Relaxed point defects in Mo3Zn3N (Fd-3m)

Each is one defect in a periodic cell, named by the atoms that it adds and removes. Nearby atoms may have rearranged, and its site needn't be the most stable one. Unless it was free, the lattice is the bulk crystal's, which may come from another functional.

One Zn vacancy (Mo48N16Zn47), relaxed in r2SCAN:
111
Lattice="0 11.2547 0 -11.2547 0 0 0 0 11.2547" pbc="T T T"
N -5.627 0 0
N -2.824 2.824 0
Zn -5.627 5.627 0
N 0 5.627 0
N -8.43 8.43 0
Zn -2.777 8.478 0.004
Zn -9.069 0.395 0.395
Zn -10.859 2.185 0.395
Zn -3.266 6.097 0.456
Zn -5.158 7.989 0.456
Mo -1.395 4.208 0.742
Mo -7.047 9.86 0.742
Mo -6.382 1.401 1.401
Mo -2.1 1.425 1.425
Mo -4.227 3.561 1.407
Mo -9.854 4.873 1.401
Mo -7.694 7.027 1.407
Mo -0.742 7.047 1.395
Mo -9.83 9.155 1.425
Mo -4.208 10.513 1.395
Mo -7.044 4.211 2.059
Mo -1.425 9.83 2.1
Zn -10.859 0.395 2.185
Zn -8.916 2.339 2.339
Zn -5.169 6.085 2.354
Zn -3.279 7.975 2.355
N -2.824 0 2.824
N -5.635 2.811 2.811
Zn -0.004 2.777 2.777
N -8.444 5.62 2.811
Zn -2.811 5.627 2.811
Zn -5.627 8.444 2.811
N 0 8.43 2.824
Zn -8.478 11.251 2.777
Zn -2.355 3.279 3.279
Zn -0.456 5.158 3.266
Zn -7.975 8.9 3.279
Zn -6.097 10.799 3.266
Mo -4.227 1.407 3.561
Mo -9.848 7.027 3.561
Mo -1.395 0.742 4.208
Mo -7.044 2.059 4.211
Mo -9.195 4.211 4.211
Mo -4.886 4.218 4.218
Mo -7.037 6.369 4.218
Mo -1.407 7.694 4.227
Mo -3.561 9.848 4.227
Mo -10.513 9.86 4.208
Mo -9.854 1.401 4.873
Mo -4.218 7.037 4.886
Zn -0.456 3.266 5.158
Zn -2.354 5.169 5.169
Zn -6.085 8.901 5.169
Zn -7.989 10.799 5.158
Zn -5.627 0 5.627
N 0 0 5.627
N -8.444 2.811 5.62
Zn -2.811 2.811 5.627
N -5.627 5.627 5.627
Zn 0 5.627 5.627
Zn -8.444 8.444 5.627
N -2.811 8.444 5.635
Zn -3.266 0.456 6.097
Zn -5.169 2.354 6.085
Zn -8.901 6.085 6.085
Zn -10.799 7.989 6.097
Mo -7.037 4.218 6.369
Mo -1.401 9.854 6.382
Mo -7.694 1.407 7.027
Mo -0.742 1.395 7.047
Mo -9.848 3.561 7.027
Mo -4.218 4.886 7.037
Mo -6.369 7.037 7.037
Mo -2.059 7.044 7.044
Mo -4.211 9.195 7.044
Mo -9.86 10.513 7.047
Mo -1.407 4.227 7.694
Mo -7.027 9.848 7.694
Zn -5.158 0.456 7.989
Zn -3.279 2.355 7.975
Zn -10.799 6.097 7.989
Zn -8.9 7.975 7.975
N -8.43 0 8.43
Zn -5.627 2.811 8.444
N 0 2.824 8.43
Zn -8.444 5.627 8.444
N -2.811 5.635 8.444
N -5.62 8.444 8.444
Zn -2.777 0.004 8.478
Zn -11.251 8.478 8.478
Zn -7.975 3.279 8.9
Zn -6.085 5.169 8.901
Zn -2.339 8.916 8.916
Zn -0.395 10.859 9.069
Mo -9.83 1.425 9.155
Mo -4.211 7.044 9.195
Mo -1.425 2.1 9.83
Mo -3.561 4.227 9.848
Mo -7.027 7.694 9.848
Mo -9.155 9.83 9.83
Mo -7.047 0.742 9.86
Mo -10.513 4.208 9.86
Mo -1.401 6.382 9.854
Mo -4.873 9.854 9.854
Mo -4.208 1.395 10.513
Mo -9.86 7.047 10.513
Zn -6.097 3.266 10.799
Zn -7.989 5.158 10.799
Zn -0.395 9.069 10.859
Zn -2.185 10.859 10.859
Zn -8.478 2.777 11.251
